Relaxed structures: F-43m ZrCoBi(110) on I-42d CuGaSe2(110)

3 cells of ZrCoBi(110) on 2 of CuGaSe2(110), with [1-1-2] along [1-10]; the film is strained by +4.7% and +3.4% in the plane and −3.1% along its normal. The learned potential PET-MAD placed the film on the substrate, for up to three pairs of terminations. DFT then relaxed up to 6 Å on each side of the interface, with the rest of the substrate held and the rest of the film rigid, and the same atoms of each slab alone.

The interface (33 Bi, 33 Co, 24 Cu, 24 Ga, 48 Se and 33 Zr atoms), relaxed in r2SCAN+rVV10:
195
Lattice="4.6083 6.4309 0 -8.9742 6.4309 0 0 0 60.48" pbc="T T F"
Se -3.401 2.473 7.417
Se -5.584 8.904 7.417
Se -7.938 5.701 7.758
Se -1.146 5.7 7.758
Ga -5.898 6.819 8.337
Ga 0.893 6.819 8.337
Cu -1.494 3.41 8.362
Cu -3.676 9.841 8.362
Cu -6.474 9.459 9.558
Cu 0.317 9.459 9.558
Se 0.098 2.423 9.771
Se -4.485 5.522 9.767
Se 2.306 5.522 9.767
Ga -2.25 6.434 9.756
Ga 4.541 6.435 9.756
Se -2.085 8.853 9.771
Ga -1.067 3.226 11.726
Se -7.863 5.647 11.746
Se -1.071 5.647 11.746
Cu -5.586 6.423 11.712
Cu 1.205 6.423 11.712
Se -5.537 8.832 11.702
Se 1.254 8.832 11.702
Ga -3.25 9.657 11.726
Cu 0 0 13.705
Se 0.021 2.399 13.721
Ga -4.487 3.215 13.705
Ga 2.304 3.215 13.705
Se -4.448 5.639 13.69
Se 2.343 5.639 13.69
Cu -2.183 6.431 13.705
Se -2.161 8.83 13.721
Se -3.356 2.424 15.698
Cu -1.091 3.215 15.683
Se -1.07 5.615 15.668
Ga -5.579 6.431 15.683
Ga 1.213 6.431 15.683
Se -5.539 8.855 15.698
Cu -3.274 9.646 15.683
Se -3.253 12.045 15.668
Se 0.039 2.424 17.646
Se -2.144 8.855 17.646
Ga 0 0 17.661
Cu -4.487 3.215 17.661
Cu 2.304 3.215 17.661
Se -4.466 5.615 17.676
Se 2.326 5.615 17.676
Ga -2.183 6.431 17.661
Ga -1.091 3.215 19.639
Cu -5.579 6.431 19.639
Cu 1.213 6.431 19.639
Se -5.557 8.83 19.624
Se 1.234 8.83 19.624
Ga -3.274 9.646 19.639
Se -7.843 5.639 19.654
Se -1.052 5.639 19.654
Cu 0 0 21.617
Se 0.021 2.399 21.632
Ga -4.487 3.215 21.617
Ga 2.304 3.215 21.617
Se -4.448 5.639 21.601
Se 2.343 5.639 21.601
Cu -2.183 6.431 21.617
Se -2.161 8.83 21.632
Se -3.356 2.424 23.61
Cu -1.091 3.215 23.595
Se -1.07 5.615 23.579
Ga -5.579 6.431 23.595
Ga 1.213 6.431 23.595
Se -5.539 8.855 23.61
Cu -3.274 9.646 23.595
Se -3.253 12.045 23.579
Se 0.07 2.4 25.471
Cu 0.009 9.682 25.462
Cu 2.304 3.226 25.576
Se -4.454 5.629 25.624
Se 2.366 5.618 25.554
Ga -8.9 6.414 25.625
Ga -2.183 6.457 25.577
Se -2.209 8.869 25.61
Ga -1.121 3.217 27.389
Cu 1.157 6.699 27.355
Se -3.459 2.642 27.544
Se -1.011 5.671 27.547
Se -5.655 8.751 27.529
Se -7.653 5.588 27.606
Ga -3.416 9.606 27.608
Cu -5.361 6.354 27.792
Se 2.618 5.694 29.024
Se -0.041 2.546 29.357
Cu -8.84 6.606 29.444
Ga -6.568 9.684 29.642
Cu -1.995 6.12 29.746
Ga 1.225 7.848 29.728
Se -2.725 8.538 29.71
Se -4.325 5.547 29.856
Zr -3.066 3.919 31.681
Bi -0.173 5.074 31.686
Zr 2.785 5.859 31.716
Zr -4.666 8.108 31.695
Bi -7.584 7.002 31.775
Co 2.261 3.203 31.923
Co -5.386 5.449 31.914
Co 0.72 7.684 31.898
Bi -1.318 9.31 32.009
Co -1.646 4.413 33.849
Co -3.088 8.663 33.838
Bi -2.331 1.734 33.884
Zr 0.652 2.797 33.86
Bi -3.833 6.019 33.916
Co 4.434 6.52 33.89
Bi -5.257 10.3 33.914
Zr -0.824 7.045 33.951
Zr -2.327 11.399 33.967
Co 2.138 3.313 36.023
Zr -3.12 3.855 36.007
Bi -0.064 4.925 36.009
Co -5.389 5.471 36.031
Zr 2.938 6.009 36.006
Bi -7.602 7.115 36.018
Co 0.683 7.598 36.027
Zr -4.585 8.153 36.013
Bi -1.523 9.231 36.012
Bi -2.369 1.73 38.122
Zr 0.635 2.794 38.124
Co -1.621 4.39 38.124
Zr -6.884 4.937 38.124
Bi -3.824 6.018 38.122
Co 4.443 6.534 38.124
Zr -0.82 7.081 38.124
Co -3.076 8.677 38.124
Bi -5.279 10.305 38.122
Co 2.139 3.318 40.236
Zr -3.125 3.865 40.236
Bi -0.065 4.946 40.234
Co -5.38 5.462 40.236
Zr 2.939 6.009 40.236
Bi -7.583 7.09 40.234
Co 0.683 7.606 40.236
Zr -4.58 8.153 40.236
Bi -1.52 9.233 40.234
Bi -2.369 1.73 42.346
Zr 0.635 2.794 42.348
Co -1.621 4.39 42.348
Zr -6.884 4.937 42.348
Bi -3.824 6.018 42.346
Co 4.443 6.534 42.348
Zr -0.82 7.081 42.348
Co -3.076 8.677 42.348
Bi -5.279 10.305 42.346
Co 2.139 3.318 44.46
Zr -3.125 3.865 44.46
Bi -0.065 4.946 44.458
Co -5.38 5.462 44.46
Zr 2.939 6.009 44.46
Bi -7.583 7.09 44.458
Co 0.683 7.606 44.46
Zr -4.58 8.153 44.46
Bi -1.52 9.233 44.458
Bi -2.369 1.73 46.57
Zr 0.635 2.794 46.572
Co -1.621 4.39 46.572
Zr -6.884 4.937 46.572
Bi -3.824 6.018 46.57
Co 4.443 6.534 46.572
Zr -0.82 7.081 46.572
Co -3.076 8.677 46.572
Bi -5.279 10.305 46.57
Co 2.137 3.315 48.647
Zr -3.149 3.857 48.646
Co -5.382 5.459 48.647
Zr 2.914 6.001 48.646
Co 0.682 7.603 48.647
Zr -4.604 8.145 48.646
Bi -0.084 4.94 48.696
Bi -7.603 7.084 48.696
Bi -1.539 9.228 48.696
Bi -2.349 1.742 50.722
Bi -3.804 6.03 50.722
Bi -5.259 10.317 50.722
Zr 0.661 2.799 50.85
Co -1.685 4.369 50.818
Zr -6.858 4.942 50.85
Co 4.378 6.513 50.818
Zr -0.794 7.086 50.85
Co -3.141 8.656 50.818
Co 2.116 3.315 52.665
Zr -3.175 3.854 52.732
Co -5.403 5.458 52.665
Zr 2.888 5.997 52.732
Co 0.66 7.602 52.665
Zr -4.631 8.141 52.732
Bi -0.113 4.932 53.089
Bi -7.632 7.076 53.089
Bi -1.568 9.219 53.089

The strained slab of F-43m ZrCoBi(110) alone (33 Bi, 33 Co and 33 Zr atoms), relaxed in r2SCAN+rVV10:
99
Lattice="4.6083 6.4309 0 -8.9742 6.4309 0 0 0 34.56" pbc="T T F"
Bi -0.135 4.923 6.512
Bi -7.654 7.066 6.512
Bi -1.591 9.21 6.512
Co 2.181 3.334 6.947
Zr -3.191 3.841 6.903
Co -5.338 5.478 6.947
Zr 2.872 5.984 6.903
Co 0.726 7.621 6.947
Zr -4.647 8.127 6.903
Zr 0.73 2.818 8.759
Co -1.666 4.37 8.791
Zr -6.789 4.962 8.759
Co 4.398 6.514 8.791
Zr -0.725 7.106 8.759
Co -3.121 8.658 8.791
Bi -2.28 1.76 8.906
Bi -3.735 6.047 8.906
Bi -5.191 10.334 8.906
Bi -0.051 4.947 10.916
Bi -7.57 7.091 10.916
Bi -1.506 9.235 10.916
Co 2.177 3.329 10.971
Zr -3.12 3.861 10.969
Co -5.342 5.472 10.971
Zr 2.943 6.005 10.969
Co 0.722 7.616 10.971
Zr -4.576 8.148 10.969
Co -0.126 0.112 13.058
Bi -2.329 1.74 13.056
Zr 0.674 2.803 13.058
Co -1.582 4.399 13.058
Zr -6.845 4.947 13.058
Bi -3.785 6.027 13.056
Zr -0.781 7.09 13.058
Co -3.037 8.687 13.058
Bi -5.24 10.314 13.056
Co 2.178 3.328 15.17
Zr -3.085 3.875 15.17
Bi -0.025 4.955 15.168
Co -5.341 5.471 15.17
Zr 2.978 6.018 15.17
Bi -7.544 7.099 15.168
Co 0.723 7.615 15.17
Zr -4.541 8.162 15.17
Bi -1.481 9.243 15.168
Co -0.126 0.112 17.282
Bi -2.329 1.74 17.28
Zr 0.674 2.803 17.282
Co -1.582 4.399 17.282
Zr -6.845 4.947 17.282
Bi -3.785 6.027 17.28
Zr -0.781 7.09 17.282
Co -3.037 8.687 17.282
Bi -5.24 10.314 17.28
Co 2.178 3.328 19.394
Zr -3.085 3.875 19.394
Bi -0.025 4.955 19.392
Co -5.341 5.471 19.394
Zr 2.978 6.018 19.394
Bi -7.544 7.099 19.392
Co 0.723 7.615 19.394
Zr -4.541 8.162 19.394
Bi -1.481 9.243 19.392
Co -0.126 0.112 21.506
Bi -2.329 1.74 21.504
Zr 0.674 2.803 21.506
Co -1.582 4.399 21.506
Zr -6.845 4.947 21.506
Bi -3.785 6.027 21.504
Zr -0.781 7.09 21.506
Co -3.037 8.687 21.506
Bi -5.24 10.314 21.504
Co 2.176 3.325 23.582
Zr -3.11 3.867 23.581
Bi -0.045 4.95 23.63
Co -5.343 5.468 23.582
Zr 2.954 6.01 23.581
Bi -7.563 7.093 23.63
Co 0.721 7.612 23.582
Zr -4.565 8.154 23.581
Bi -1.5 9.237 23.63
Bi -2.309 1.752 25.656
Bi -3.765 6.039 25.656
Bi -5.22 10.326 25.656
Zr 0.701 2.808 25.785
Co -1.646 4.379 25.752
Zr -6.818 4.952 25.785
Co 4.417 6.522 25.752
Zr -0.755 7.096 25.785
Co -3.101 8.666 25.752
Co 2.155 3.324 27.599
Co -5.364 5.468 27.599
Co 0.7 7.611 27.599
Zr -3.136 3.863 27.667
Zr 2.927 6.007 27.667
Zr -4.591 8.15 27.667
Bi -0.074 4.941 28.023
Bi -7.593 7.085 28.023
Bi -1.529 9.229 28.023
